Relaxed surfaces of CaRu4B4 (I41/acd)

Miller indices refer to the conventional cell with roughly a = 7.5 Å, c = 15.0 Å. A slab's termination, or an adsorbate's site, needn't be the most stable one. Unless it was free, the lattice is the bulk crystal's, which may come from another functional.

A (112) slab (32 B, 8 Ca and 32 Ru atoms), relaxed in r2SCAN:
72
Lattice="9.1978 0 0 0 10.4684 0 0 0 23.628" pbc="T T F"
Ca 2.472 1.158 7.548
Ca 2.297 6.505 7.612
B 5.388 1.502 8.016
B 0.841 9.034 8.012
Ru 0.589 4.022 8.066
Ru 5.292 6.418 8.075
B 9.06 2.247 8.928
B 2.583 4.055 8.898
B 4.495 8.196 8.855
Ru 4.852 10.324 9.024
Ru 0.109 0.101 9.102
B 7.256 6.374 9.052
Ru 7.028 1.619 9.158
Ru 4.458 2.803 9.22
B 4.155 5.017 9.159
B 8.797 5.439 9.208
Ru 9.106 7.669 9.214
Ru 2.464 9.007 9.173
Ru 1.661 2.521 10
Ru 6.316 7.981 9.974
B 3.476 1.14 10.209
B 6.63 10.22 10.175
B 1.843 0.339 10.287
Ru 6.03 5.153 10.269
Ru 1.451 5.275 10.295
Ru 3.846 6.774 10.331
B 8.091 9.19 10.331
Ru 8.422 3.718 10.423
B 1.731 7.484 10.41
B 6.297 2.992 10.475
Ru 5.361 1.194 11.266
Ru 0.788 9.253 11.306
B 5.542 6.715 11.622
B 0.952 3.762 11.692
Ca 8.509 1.234 11.823
Ca 3.913 3.931 11.813
Ca 8.526 6.537 11.815
Ca 3.929 9.234 11.805
B 2.289 6.707 11.936
B 6.897 3.753 12.007
Ru 2.452 1.215 12.323
Ru 7.077 9.275 12.362
B 1.51 2.984 13.218
Ru 4.016 6.75 13.205
B 6.142 7.476 13.153
B 4.348 1.278 13.297
Ru 8.593 3.694 13.297
Ru 1.79 5.194 13.333
B 1.398 10.13 13.341
Ru 6.408 5.315 13.359
B 8.962 9.329 13.419
B 5.809 0.248 13.453
Ru 1.58 7.948 13.628
Ru 6.122 2.488 13.655
Ru 3.333 2.799 14.414
B 3.642 5.029 14.42
Ru 7.98 7.665 14.408
Ru 0.777 1.461 14.456
B 8.284 5.451 14.469
Ru 5.41 8.849 14.47
Ru 3.132 10.368 14.527
Ru 7.586 0.144 14.604
B 5.183 4.095 14.576
B 0.658 6.413 14.73
B 3.379 8.222 14.7
B 7.944 2.272 14.773
B 2.4 1.434 15.616
Ru 7.147 4.051 15.553
Ru 2.652 6.446 15.562
B 7.051 8.966 15.612
Ca 0.943 3.964 16.016
Ca 0.769 9.31 16.08

A (112) slab with H added as an adsorbate (32 B, 8 Ca, 1 H and 32 Ru atoms), relaxed in r2SCAN with the first 42 atoms held:
73
Lattice="9.1978 0 0 0 10.4684 0 0 0 23.628" pbc="T T F"
Ca 2.472 1.158 6.298
Ca 2.297 6.505 6.362
B 5.388 1.502 6.766
Ru 0.589 4.022 6.816
Ru 5.292 6.418 6.825
B 0.841 9.034 6.762
B 2.583 4.055 7.648
B 4.495 8.196 7.605
B 9.06 2.247 7.678
B 7.256 6.374 7.802
Ru 4.852 10.324 7.774
Ru 0.109 0.101 7.852
Ru 7.028 1.619 7.908
B 4.155 5.017 7.909
Ru 2.464 9.007 7.923
Ru 4.458 2.803 7.97
B 8.797 5.439 7.958
Ru 9.106 7.669 7.964
Ru 6.316 7.981 8.724
Ru 1.661 2.521 8.75
B 6.63 10.22 8.925
B 1.843 0.339 9.037
B 3.476 1.14 8.959
Ru 6.03 5.153 9.019
Ru 1.451 5.275 9.045
Ru 3.846 6.774 9.081
B 8.091 9.19 9.081
B 6.297 2.992 9.225
Ru 8.422 3.718 9.173
B 1.731 7.484 9.16
Ru 5.361 1.194 10.016
Ru 0.788 9.253 10.056
B 0.952 3.762 10.442
B 5.542 6.715 10.372
Ca 8.509 1.234 10.573
Ca 3.913 3.931 10.563
Ca 8.526 6.537 10.565
Ca 3.929 9.234 10.555
B 2.289 6.707 10.686
B 6.897 3.753 10.757
Ru 2.452 1.215 11.073
Ru 7.077 9.275 11.112
B 6.123 7.483 11.902
B 1.5 2.978 11.972
Ru 4.002 6.75 11.976
B 4.343 1.273 12.052
Ru 8.59 3.691 12.055
Ru 1.779 5.189 12.075
Ru 6.409 5.32 12.092
B 1.39 10.134 12.1
B 5.817 0.253 12.2
B 8.959 9.334 12.169
Ru 6.11 2.486 12.41
Ru 1.565 7.941 12.365
Ru 7.973 7.667 13.145
Ru 0.774 1.463 13.213
Ru 3.329 2.806 13.16
B 3.612 5.042 13.185
B 8.268 5.451 13.233
Ru 5.412 8.861 13.222
B 5.173 4.115 13.321
Ru 3.119 10.356 13.279
Ru 7.59 0.148 13.357
B 3.382 8.204 13.436
B 7.936 2.278 13.537
B 0.633 6.413 13.455
Ru 7.126 4.058 14.299
B 2.397 1.434 14.359
Ru 2.583 6.445 14.352
B 7.063 8.961 14.363
Ca 0.97 4.037 14.843
Ca 0.805 9.178 14.877
H 1.831 6.139 15.859

A (112) slab with H added as an adsorbate (32 B, 8 Ca, 1 H and 32 Ru atoms), relaxed in r2SCAN with the first 42 atoms held:
73
Lattice="9.1978 0 0 0 10.4684 0 0 0 23.628" pbc="T T F"
Ca 2.472 1.158 6.298
Ca 2.297 6.505 6.362
B 5.388 1.502 6.766
Ru 0.589 4.022 6.816
Ru 5.292 6.418 6.825
B 0.841 9.034 6.762
B 2.583 4.055 7.648
B 4.495 8.196 7.605
B 9.06 2.247 7.678
B 7.256 6.374 7.802
Ru 4.852 10.324 7.774
Ru 0.109 0.101 7.852
Ru 7.028 1.619 7.908
B 4.155 5.017 7.909
Ru 2.464 9.007 7.923
Ru 4.458 2.803 7.97
B 8.797 5.439 7.958
Ru 9.106 7.669 7.964
Ru 6.316 7.981 8.724
Ru 1.661 2.521 8.75
B 6.63 10.22 8.925
B 1.843 0.339 9.037
B 3.476 1.14 8.959
Ru 6.03 5.153 9.019
Ru 1.451 5.275 9.045
Ru 3.846 6.774 9.081
B 8.091 9.19 9.081
B 6.297 2.992 9.225
Ru 8.422 3.718 9.173
B 1.731 7.484 9.16
Ru 5.361 1.194 10.016
Ru 0.788 9.253 10.056
B 0.952 3.762 10.442
B 5.542 6.715 10.372
Ca 8.509 1.234 10.573
Ca 3.913 3.931 10.563
Ca 8.526 6.537 10.565
Ca 3.929 9.234 10.555
B 2.289 6.707 10.686
B 6.897 3.753 10.757
Ru 2.452 1.215 11.073
Ru 7.077 9.275 11.112
Ru 4.016 6.752 11.945
B 6.148 7.478 11.896
B 1.506 2.985 11.968
B 4.348 1.279 12.053
Ru 8.587 3.694 12.051
Ru 1.791 5.185 12.092
Ru 6.388 5.311 12.108
B 1.398 10.124 12.087
B 5.812 0.248 12.194
B 8.961 9.332 12.171
Ru 6.121 2.49 12.419
Ru 1.579 7.948 12.378
Ru 0.775 1.45 13.184
Ru 3.324 2.804 13.164
B 3.644 5.031 13.172
B 8.267 5.45 13.242
Ru 7.982 7.666 13.159
Ru 5.415 8.845 13.218
B 5.18 4.091 13.316
Ru 3.126 10.37 13.276
Ru 7.58 0.149 13.355
B 3.382 8.229 13.444
B 0.663 6.415 13.477
B 7.955 2.277 13.559
Ru 7.18 4.049 14.345
Ru 2.662 6.455 14.304
B 2.376 1.44 14.367
B 7.062 8.97 14.367
Ca 0.893 3.943 14.848
Ca 0.753 9.323 14.842
H 8.054 4.037 15.815

A (112) slab with H added as an adsorbate (32 B, 8 Ca, 1 H and 32 Ru atoms), relaxed in r2SCAN with the first 42 atoms held:
73
Lattice="9.1978 0 0 0 10.4684 0 0 0 23.628" pbc="T T F"
Ca 2.472 1.158 6.298
Ca 2.297 6.505 6.362
B 5.388 1.502 6.766
Ru 0.589 4.022 6.816
Ru 5.292 6.418 6.825
B 0.841 9.034 6.762
B 2.583 4.055 7.648
B 4.495 8.196 7.605
B 9.06 2.247 7.678
B 7.256 6.374 7.802
Ru 4.852 10.324 7.774
Ru 0.109 0.101 7.852
Ru 7.028 1.619 7.908
B 4.155 5.017 7.909
Ru 2.464 9.007 7.923
Ru 4.458 2.803 7.97
B 8.797 5.439 7.958
Ru 9.106 7.669 7.964
Ru 6.316 7.981 8.724
Ru 1.661 2.521 8.75
B 6.63 10.22 8.925
B 1.843 0.339 9.037
B 3.476 1.14 8.959
Ru 6.03 5.153 9.019
Ru 1.451 5.275 9.045
Ru 3.846 6.774 9.081
B 8.091 9.19 9.081
B 6.297 2.992 9.225
Ru 8.422 3.718 9.173
B 1.731 7.484 9.16
Ru 5.361 1.194 10.016
Ru 0.788 9.253 10.056
B 0.952 3.762 10.442
B 5.542 6.715 10.372
Ca 8.509 1.234 10.573
Ca 3.913 3.931 10.563
Ca 8.526 6.537 10.565
Ca 3.929 9.234 10.555
B 2.289 6.707 10.686
B 6.897 3.753 10.757
Ru 2.452 1.215 11.073
Ru 7.077 9.275 11.112
B 6.155 7.479 11.896
B 1.514 2.987 11.972
Ru 8.594 3.69 12.041
Ru 4.021 6.75 11.954
B 4.345 1.27 12.056
Ru 1.79 5.199 12.086
Ru 6.411 5.318 12.123
B 1.387 10.137 12.098
B 5.804 0.234 12.209
B 8.958 9.316 12.167
Ru 6.12 2.483 12.406
Ru 1.586 7.956 12.385
Ru 7.975 7.67 13.15
Ru 0.778 1.463 13.213
Ru 3.335 2.798 13.17
B 3.648 5.031 13.177
B 8.296 5.46 13.216
Ru 5.449 8.843 13.233
Ru 7.577 0.107 13.343
B 5.187 4.087 13.336
Ru 3.125 10.362 13.283
B 3.409 8.233 13.436
B 7.947 2.239 13.504
B 0.659 6.428 13.49
Ru 7.162 4.035 14.296
Ru 2.66 6.456 14.307
B 2.4 1.434 14.373
B 7.068 8.961 14.565
Ca 0.946 3.97 14.766
Ca 0.714 9.306 14.851
H 7.143 8.835 15.778

A (112) slab (32 B, 8 Ca and 32 Ru atoms), relaxed in HSE06+D4 with the first 42 atoms held:
72
Lattice="9.1978 0 0 0 10.4684 0 0 0 23.628" pbc="T T F"
Ca 2.472 1.158 6.298
Ca 2.297 6.505 6.362
B 5.388 1.502 6.766
Ru 0.589 4.022 6.816
Ru 5.292 6.418 6.825
B 0.841 9.034 6.762
B 2.583 4.055 7.648
B 4.495 8.196 7.605
B 9.06 2.247 7.678
B 7.256 6.374 7.802
Ru 4.852 10.324 7.774
Ru 0.109 0.101 7.852
Ru 7.028 1.619 7.908
B 4.155 5.017 7.909
Ru 2.464 9.007 7.923
Ru 4.458 2.803 7.97
B 8.797 5.439 7.958
Ru 9.106 7.669 7.964
Ru 6.316 7.981 8.724
Ru 1.661 2.521 8.75
B 6.63 10.22 8.925
B 1.843 0.339 9.037
B 3.476 1.14 8.959
Ru 6.03 5.153 9.019
Ru 1.451 5.275 9.045
Ru 3.846 6.774 9.081
B 8.091 9.19 9.081
B 6.297 2.992 9.225
Ru 8.422 3.718 9.173
B 1.731 7.484 9.16
Ru 5.361 1.194 10.016
Ru 0.788 9.253 10.056
B 0.952 3.762 10.442
B 5.542 6.715 10.372
Ca 8.509 1.234 10.573
Ca 3.913 3.931 10.563
Ca 8.526 6.537 10.565
Ca 3.929 9.234 10.555
B 2.289 6.707 10.686
B 6.897 3.753 10.757
Ru 2.452 1.215 11.073
Ru 7.077 9.275 11.112
B 1.509 2.967 11.945
Ru 4.018 6.752 11.923
B 6.131 7.491 11.888
B 4.348 1.285 12.026
Ru 8.595 3.693 12.008
Ru 1.792 5.188 12.022
Ru 6.406 5.312 12.047
B 8.958 9.313 12.127
B 1.408 10.131 12.061
B 5.841 0.259 12.155
Ru 1.59 7.947 12.347
Ru 6.128 2.506 12.373
Ru 3.328 2.801 13.107
B 3.624 5.041 13.103
B 8.263 5.447 13.136
Ru 7.971 7.666 13.107
Ru 0.775 1.47 13.16
B 5.187 4.108 13.236
Ru 5.409 8.869 13.156
Ru 3.116 10.358 13.243
Ru 7.597 0.145 13.308
B 3.388 8.221 13.347
B 7.935 2.281 13.439
B 0.669 6.41 13.377
Ru 7.148 4.066 14.242
Ru 2.658 6.442 14.247
B 2.395 1.449 14.276
B 7.043 8.979 14.27
Ca 0.943 3.975 14.668
Ca 0.74 9.35 14.762

A (112) slab with H added as an adsorbate (32 B, 8 Ca, 1 H and 32 Ru atoms), relaxed in HSE06+D4 with the first 42 atoms held:
73
Lattice="9.1978 0 0 0 10.4684 0 0 0 23.628" pbc="T T F"
Ca 2.472 1.158 6.298
Ca 2.297 6.505 6.362
B 5.388 1.502 6.766
Ru 0.589 4.022 6.816
Ru 5.292 6.418 6.825
B 0.841 9.034 6.762
B 2.583 4.055 7.648
B 4.495 8.196 7.605
B 9.06 2.247 7.678
B 7.256 6.374 7.802
Ru 4.852 10.324 7.774
Ru 0.109 0.101 7.852
Ru 7.028 1.619 7.908
B 4.155 5.017 7.909
Ru 2.464 9.007 7.923
Ru 4.458 2.803 7.97
B 8.797 5.439 7.958
Ru 9.106 7.669 7.964
Ru 6.316 7.981 8.724
Ru 1.661 2.521 8.75
B 6.63 10.22 8.925
B 1.843 0.339 9.037
B 3.476 1.14 8.959
Ru 6.03 5.153 9.019
Ru 1.451 5.275 9.045
Ru 3.846 6.774 9.081
B 8.091 9.19 9.081
B 6.297 2.992 9.225
Ru 8.422 3.718 9.173
B 1.731 7.484 9.16
Ru 5.361 1.194 10.016
Ru 0.788 9.253 10.056
B 0.952 3.762 10.442
B 5.542 6.715 10.372
Ca 8.509 1.234 10.573
Ca 3.913 3.931 10.563
Ca 8.526 6.537 10.565
Ca 3.929 9.234 10.555
B 2.289 6.707 10.686
B 6.897 3.753 10.757
Ru 2.452 1.215 11.073
Ru 7.077 9.275 11.112
B 1.5 2.964 11.95
Ru 4.01 6.754 11.941
B 6.118 7.496 11.885
B 4.343 1.274 12.034
Ru 8.597 3.687 12.021
Ru 1.777 5.195 12.03
Ru 6.412 5.314 12.018
B 8.955 9.312 12.124
B 1.4 10.134 12.07
B 5.852 0.261 12.156
Ru 1.572 7.935 12.337
Ru 6.116 2.498 12.379
Ru 3.33 2.813 13.098
B 3.601 5.065 13.118
Ru 7.958 7.672 13.089
Ru 0.779 1.474 13.17
B 5.186 4.134 13.232
B 8.241 5.447 13.153
Ru 5.414 8.873 13.158
Ru 3.099 10.338 13.246
Ru 7.603 0.146 13.313
B 3.394 8.206 13.331
B 0.636 6.416 13.376
B 7.929 2.284 13.455
Ru 7.123 4.07 14.238
B 2.409 1.451 14.263
Ru 2.585 6.451 14.291
B 7.059 8.967 14.274
Ca 0.953 4.059 14.741
Ca 0.762 9.166 14.81
H 1.728 6.152 15.732
